Relaxed structures: R-3m KPrO2(10-14) on I-42d CuInS2(110)

3 cells of KPrO2(10-14) on 2 of CuInS2(110), with [20-2-1] along [1-10]; the film is strained by +3.6% and +1.5% in the plane and −1.7% along its normal. The learned potential PET-MAD placed the film on the substrate, for up to three pairs of terminations. DFT then relaxed up to 6 Å on each side of the interface, with the rest of the substrate held and the rest of the film rigid, and the same atoms of each slab alone.

The interface (24 Cu, 24 In, 21 K, 42 O, 21 Pr and 48 S atoms), relaxed in r2SCAN+rVV10:
180
Lattice="4.4591 6.3681 0 -9.0945 6.3681 0 0 0 53.76" pbc="T T F"
S 1.046 3.769 6.813
S -1.272 10.137 6.813
S -1.075 0.843 6.937
S -3.393 7.211 6.937
In -5.427 5.997 7.545
In 1.35 5.997 7.545
Cu -0.854 2.984 7.613
Cu -3.172 9.352 7.613
Cu -4.719 3.312 8.795
Cu 2.058 3.312 8.795
S -2.435 3.916 8.882
S -4.753 10.284 8.882
In -9.027 6.399 8.962
In -2.251 6.399 8.962
S -6.765 7.344 9.102
S 0.012 7.344 9.102
S -5.639 4.064 10.787
S 1.138 4.064 10.787
In -1.183 3.179 10.897
Cu -5.688 6.367 10.897
Cu 1.089 6.367 10.897
In -3.501 9.547 10.897
S -3.504 7.072 11.022
S 3.273 7.072 11.022
S -6.908 7.072 12.733
S -0.131 7.072 12.733
Cu 0 0 12.846
In -4.547 3.184 12.846
In 2.229 3.184 12.846
Cu -2.318 6.368 12.846
S -2.231 4.072 12.959
S -4.549 10.441 12.959
S -1.072 0.888 14.677
S -3.39 7.256 14.677
Cu -1.159 3.184 14.79
In -5.706 6.368 14.79
In 1.071 6.368 14.79
Cu -3.477 9.552 14.79
S 1.028 3.888 14.903
S -1.29 10.256 14.903
S -2.36 3.888 16.62
S -4.678 10.256 16.62
In 0 0 16.733
Cu -4.547 3.184 16.733
Cu 2.23 3.184 16.733
In -2.318 6.368 16.733
S -6.778 7.256 16.846
S -0.001 7.257 16.846
S -5.619 4.072 18.564
S 1.157 4.073 18.564
In -1.159 3.184 18.677
Cu -5.706 6.368 18.677
Cu 1.071 6.368 18.677
In -3.477 9.552 18.677
S -3.519 7.072 18.79
S 3.257 7.072 18.79
S -6.908 7.072 20.508
S -0.131 7.072 20.508
Cu 0 0 20.62
In -4.547 3.184 20.62
In 2.23 3.184 20.62
Cu -2.318 6.368 20.62
S -2.231 4.072 20.733
S -4.549 10.441 20.733
S -1.072 0.888 22.451
S -3.39 7.256 22.451
Cu -1.159 3.184 22.564
In -5.706 6.368 22.564
In 1.071 6.368 22.564
Cu -3.477 9.552 22.564
S 1.028 3.888 22.677
S -1.29 10.256 22.677
S -2.335 3.882 24.401
S -4.698 10.247 24.371
Cu -4.529 3.191 24.532
In -2.323 6.357 24.487
In 4.438 6.352 24.517
Cu 2.192 3.234 24.584
S -0.009 7.25 24.634
S -6.816 7.292 24.589
S -5.677 4.143 26.286
In -0.975 3.254 26.404
In -3.502 9.52 26.425
S 1.283 4.149 26.503
Cu -5.818 6.451 26.463
S -3.584 7.045 26.516
S 3.18 7.157 26.531
Cu 0.951 6.461 26.612
In 0.228 9.115 27.666
Cu -2.062 6.122 27.835
Cu -8.766 6.357 27.818
S -2.256 3.98 28.439
S -6.789 7.096 28.377
S -4.504 10.553 28.38
S -0.167 6.938 28.585
In -6.788 9.51 28.66
O 2.044 3.642 30.633
K -0.817 2.785 31.134
K -3.779 4.882 31.23
Pr 1.441 6 31.338
K -6.709 6.843 31.34
O -3.93 7.845 31.431
Pr -1.577 7.924 31.438
Pr -4.444 10.13 31.378
O -0.883 5.686 31.499
O 3.892 6.113 31.574
O 0.911 8.296 31.567
O -2.132 10.383 31.569
O 1.62 6.059 33.681
O -4.458 10.316 33.723
O -1.397 8.206 33.757
K 1.794 3.141 33.906
Pr 4.064 6.352 33.887
Pr 1.055 8.495 33.906
Pr -1.98 10.587 33.935
K -1.182 5.271 33.988
K -4.219 7.391 33.975
O -0.968 2.356 34.087
O -4.031 4.471 34.096
O -7.049 6.599 34.09
O 4.195 6.511 36.346
O 1.164 8.634 36.346
O -1.868 10.757 36.346
Pr -0.864 2.528 36.511
Pr -3.896 4.651 36.511
K 1.362 5.715 36.51
Pr -6.927 6.773 36.511
K -1.669 7.838 36.51
K -4.701 9.961 36.51
O 1.567 2.794 36.673
O -1.465 4.916 36.673
O -4.496 7.039 36.673
O -0.725 2.71 38.916
O -3.757 4.833 38.916
O -6.788 6.956 38.916
Pr 1.706 2.972 39.08
Pr -1.326 5.095 39.08
K 3.932 6.16 39.08
Pr -4.357 7.218 39.08
K 0.901 8.282 39.08
K -2.131 10.405 39.08
O 1.106 5.361 39.243
O -1.926 7.483 39.243
O -4.957 9.606 39.243
O 1.845 3.155 41.485
O -1.187 5.277 41.485
O -4.218 7.4 41.485
K -0.988 2.359 41.65
K -4.019 4.481 41.65
K -7.051 6.604 41.65
Pr 1.244 5.539 41.65
Pr -1.787 7.662 41.65
Pr -4.818 9.785 41.65
O 3.676 5.805 41.813
O 0.644 7.928 41.813
O -2.387 10.051 41.813
O 1.382 5.751 44.086
O -1.649 7.874 44.086
O -4.681 9.997 44.086
K 1.61 2.851 44.221
K -1.422 4.973 44.221
K -4.453 7.096 44.221
Pr 3.818 6.002 44.282
Pr 0.786 8.124 44.282
Pr -2.245 10.247 44.282
O -1.21 2.044 44.45
O -4.241 4.166 44.45
O -7.273 6.289 44.45
O 3.985 6.237 46.62
O 0.953 8.36 46.62
O -2.078 10.483 46.62
Pr -1.026 2.309 46.78
O 1.333 2.448 46.839
Pr -4.058 4.432 46.78
O -1.698 4.571 46.839
Pr -7.089 6.555 46.78
O -4.73 6.693 46.839
K 1.135 5.396 46.917
K -1.897 7.518 46.917
K -4.928 9.641 46.917

The strained slab of R-3m KPrO2(10-14) alone (21 K, 42 O and 21 Pr atoms), relaxed in r2SCAN+rVV10:
84
Lattice="4.4591 6.3681 0 -9.0945 6.3681 0 0 0 28.8" pbc="T T F"
K -0.692 2.769 6.591
K -3.723 4.896 6.592
K -6.756 7.018 6.592
O 2.152 3.601 6.697
O -0.88 5.724 6.697
O -3.911 7.847 6.697
Pr 1.484 5.875 6.799
Pr -1.546 7.998 6.798
Pr -4.578 10.121 6.798
O 3.958 6.18 6.881
O 0.927 8.302 6.881
O -2.105 10.425 6.881
O 1.653 6.114 9.082
O -1.379 8.237 9.082
O -4.41 10.36 9.082
Pr 4.12 6.412 9.23
Pr 1.089 8.535 9.229
Pr -1.943 10.657 9.229
K 1.851 3.18 9.29
K -1.18 5.302 9.29
K -4.211 7.424 9.289
O -0.951 2.395 9.409
O -3.983 4.518 9.409
O -7.014 6.64 9.409
O -0.224 0.195 11.674
O -3.255 2.318 11.674
O -6.287 4.441 11.674
Pr -0.824 2.58 11.839
Pr -3.856 4.703 11.839
K 1.403 5.767 11.838
Pr -6.887 6.825 11.839
K -1.629 7.89 11.838
K -4.661 10.013 11.838
O 1.607 2.846 12.001
O -1.424 4.968 12.001
O -4.456 7.091 12.001
O -0.685 2.763 14.244
O -3.717 4.885 14.244
O -6.748 7.008 14.244
Pr 1.746 3.024 14.408
Pr -1.285 5.147 14.408
K 3.973 6.212 14.408
Pr -4.317 7.27 14.408
K 0.941 8.335 14.408
K -2.09 10.457 14.408
O 1.146 5.413 14.571
O -1.886 7.535 14.571
O -4.917 9.658 14.571
O 1.885 3.207 16.813
O -1.147 5.33 16.813
O -4.178 7.452 16.813
K -0.948 2.411 16.978
K -3.979 4.534 16.978
Pr 1.285 5.591 16.978
K -7.011 6.656 16.978
Pr -1.747 7.714 16.978
Pr -4.778 9.837 16.978
O 3.716 5.857 17.141
O 0.684 7.98 17.141
O -2.347 10.103 17.141
O 1.423 5.803 19.414
O -1.609 7.926 19.414
O -4.64 10.049 19.414
K 1.65 2.903 19.549
K -1.382 5.026 19.549
K -4.413 7.148 19.549
Pr 3.858 6.054 19.61
Pr 0.826 8.177 19.61
Pr -2.205 10.299 19.61
O -1.169 2.096 19.778
O -4.201 4.219 19.778
O -7.232 6.341 19.778
O 4.025 6.289 21.948
O 0.993 8.412 21.948
O -2.038 10.535 21.948
Pr -0.986 2.361 22.108
Pr -4.017 4.484 22.108
Pr -7.049 6.607 22.108
O 1.373 2.5 22.167
O -1.658 4.623 22.167
K 1.175 5.448 22.245
O -4.69 6.745 22.167
K -1.856 7.57 22.245
K -4.888 9.693 22.245
